Relaxed surfaces of LaRu2SnN (Cmcm)

Miller indices refer to the conventional cell with roughly a = 4.1 Å, b = 11.7 Å, c = 7.5 Å. A slab's termination, or an adsorbate's site, needn't be the most stable one. Unless it was free, the lattice is the bulk crystal's, which may come from another functional.

A (112) slab (8 La, 8 N, 16 Ru and 8 Sn atoms), relaxed in r2SCAN:
40
Lattice="6.2239 0 0 2.7592 10.8165 0 0 0 25.1597" pbc="T T F"
Sn 4.17 10.739 7.824
Ru 2.986 2.029 8.346
La 4.939 5.182 8.385
N 4.786 2.113 8.587
N 6.216 7.607 8.695
La 7.261 10.119 8.722
Sn 1.777 4.31 8.819
Ru 4.455 8.221 8.784
Ru 7.966 6.994 8.991
Ru 6.467 2.036 9.259
Ru 4.402 10.725 10.502
Ru 3.04 5.717 10.896
Sn 2.966 8.492 10.949
N 4.755 5.047 10.992
La 3.542 2.539 11.121
Ru 6.459 4.352 11.058
N 6.094 10.5 11.171
La 6.051 7.503 11.44
Ru 7.806 10.55 11.839
Sn 6.669 1.854 11.988
Sn 1.64 5.185 13.171
Ru 3.262 7.305 13.321
La 5.017 10.353 13.72
La 4.767 4.5 14.038
N 4.975 7.356 13.989
Ru 1.85 2.687 14.102
N 3.554 1.992 14.167
Sn 8.103 9.363 14.211
Ru 5.269 1.322 14.264
Ru 6.666 7.131 14.658
Ru 1.842 5.002 15.901
Ru 0.343 0.045 16.169
Sn 6.532 2.729 16.341
La 3.808 7.736 16.438
Ru 6.614 9.635 16.376
N 4.852 10.248 16.465
N 3.523 4.926 16.572
La 3.37 1.857 16.774
Ru 5.323 5.01 16.813
Sn 6.899 7.116 17.336

A (110) slab (6 La, 6 N, 12 Ru and 6 Sn atoms), relaxed in r2SCAN:
30
Lattice="6.2239 0 0 0 7.4779 0 0 0 26.9639" pbc="T T F"
La 5.785 5.608 8.126
Sn 1.956 1.869 8.393
Ru 3.177 4.154 9.16
Ru 3.177 7.062 9.16
N 4.886 3.766 9.638
N 4.886 7.451 9.638
Ru 0.392 0.432 10.067
Ru 0.392 3.307 10.067
Sn 1.599 5.608 10.688
La 3.634 1.869 11.26
La 4.708 5.608 11.807
Sn 0.461 1.869 12.363
Ru 1.765 4.14 12.92
Ru 1.765 7.077 12.92
N 3.465 0 13.482
N 3.465 3.739 13.482
Ru 5.164 0.401 14.044
Ru 5.164 3.338 14.044
Sn 0.245 5.608 14.601
La 2.221 1.869 15.157
La 3.296 5.608 15.703
Sn 5.33 1.869 16.276
Ru 0.314 4.171 16.897
Ru 0.314 7.046 16.897
N 2.043 0.027 17.326
N 2.043 3.712 17.326
Ru 3.753 0.415 17.804
Ru 3.753 3.324 17.804
Sn 4.974 5.608 18.571
La 1.144 1.869 18.838

A (131) slab (16 La, 16 N, 32 Ru and 16 Sn atoms), relaxed in r2SCAN:
80
Lattice="8.5494 0 0 2.5232 16.0006 0 0 0 26.276" pbc="T T F"
N 8.16 0.203 8.463
Ru 4.043 2.615 8.579
Ru 9.437 10.516 8.634
Sn 8.319 5.382 8.744
La 5.809 0.354 8.85
Sn 5.063 13.541 8.758
La 2.604 8.464 8.945
Sn 3.544 5.177 8.966
Ru 6.148 3.776 9.205
Ru 3.094 11.792 9.214
Sn 9.251 13.121 9.227
N 3.064 1.227 9.258
N 8.55 9.049 9.261
La 0.651 2.165 9.356
Ru 2.758 14.798 9.385
La 6.299 10.502 9.55
Ru 5.942 6.112 9.867
Ru 8.242 7.535 10.239
Ru 5.359 15.696 10.264
N 6.6 2.476 10.43
N 3.644 10.504 10.364
Ru 1.558 5.222 10.716
Ru 7.017 13.265 10.652
La 3.912 2.758 11.456
La 9.485 10.709 11.554
Ru 4.208 6.083 11.692
Ru 9.709 14.095 11.749
Ru 6.913 1.343 11.841
N 1.274 3.759 11.79
Sn 6.149 8.011 11.754
Ru 3.856 9.311 11.767
N 6.745 11.828 11.775
Sn 3.136 15.911 11.761
Sn 7.449 15.593 11.935
Sn 1.88 7.551 11.989
La 7.2 4.694 12.148
La 4.123 12.731 12.071
Ru 0.888 2.332 12.862
Ru 6.454 10.384 12.876
N 4.492 4.934 13.137
N 10.108 12.919 13.139
Ru 8.146 7.47 13.4
Ru 5.163 15.522 13.414
La 7.4 13.159 14.128
La 1.928 5.123 14.205
Sn 7.151 2.261 14.341
Sn 4.171 10.303 14.287
Ru 5.164 0.51 14.435
Sn 2.914 1.943 14.515
Ru 4.891 3.758 14.527
N 7.855 6.026 14.501
Ru 2.195 8.543 14.509
Sn 8.451 9.843 14.522
N 4.777 14.094 14.486
Ru 10.393 11.77 14.584
La 5.115 7.145 14.722
La 10.688 15.095 14.82
Ru 7.583 4.588 15.624
Ru 4.493 12.632 15.56
N 8.001 15.378 15.846
N 2.407 7.35 15.912
Ru 0.692 2.158 16.012
Ru 6.358 10.318 16.037
Ru 8.658 11.742 16.409
La 8.301 7.351 16.726
Ru 3.292 3.055 16.891
La 5.4 15.689 16.92
N 0.464 0.626 17.018
Sn 5.349 4.733 17.049
N 6.05 8.805 17.015
Ru 2.956 6.062 17.062
Ru 8.453 14.078 17.071
La 3.447 9.39 17.331
Sn 2.506 12.677 17.31
La 6.268 1.499 17.426
Sn 0.988 4.312 17.518
Sn 6.281 12.472 17.532
Ru 5.164 7.338 17.642
Ru 10.558 15.239 17.697
N 3.917 1.65 17.813

A (111) slab (12 La, 12 N, 24 Ru and 12 Sn atoms), relaxed in r2SCAN with the first 22 atoms held:
60
Lattice="8.5494 0 0 -2.0087 12.2847 0 0 0 26.0299" pbc="T T F"
La 1.892 1.834 11.283
La 0.888 7.976 11.283
Ru -0.388 4.44 11.635
Ru -1.393 10.582 11.635
N 7.802 2.674 11.972
N 6.798 8.816 11.972
Ru 7.444 0.908 12.31
Ru 6.439 7.05 12.31
La 5.163 3.514 12.661
La 4.158 9.656 12.661
Ru 2.165 4.857 12.987
Ru 1.16 11 12.987
Sn 5.163 0.383 13.628
Sn 4.158 6.526 13.628
N 2.523 3.208 13.704
N 1.519 9.351 13.704
Sn -0.116 6.033 13.78
Sn -1.121 12.176 13.78
Ru 2.882 1.56 14.421
Ru 1.878 7.702 14.421
La -0.116 2.903 14.747
La -1.121 9.046 14.747
La 2.558 7.179 7.997
N 1.068 1.85 8.405
Ru 1.543 3.588 8.359
N -0.042 7.338 8.415
Ru 0.814 9 8.515
Ru -0.019 5.567 8.912
Ru 0.862 0.201 9.088
La 7.151 2.453 9.337
La 6.38 8.607 9.374
Ru 4.083 3.696 9.626
Ru 3.15 9.909 9.636
Sn 6.141 5.404 10.082
N 3.664 8.265 10.144
Sn 5.169 11.586 10.086
Sn 0.864 11.16 10.221
N 4.572 2.087 10.287
Sn 1.98 5.029 10.45
Ru 4.914 0.439 10.945
Ru 3.968 6.635 10.91
Ru 5.139 11.658 15.063
Ru 6.135 5.574 15.163
N 4.792 9.88 15.313
N 5.79 3.779 15.469
Ru 4.433 8.145 15.716
Ru 5.462 1.994 15.843
La 3.076 4.585 16.006
La 2.214 10.728 16.04
Ru 0.161 6.083 16.443
Ru -0.765 12.125 16.424
N -0.299 10.46 16.961
Sn 3.194 1.515 17.145
N 0.553 4.401 17.076
Sn 2.233 7.653 17.124
Sn 7.413 0.781 17.263
Sn 6.308 7.165 17.348
Ru 0.802 2.612 17.465
Ru -0.096 8.75 17.494
La 6.726 3.928 17.928
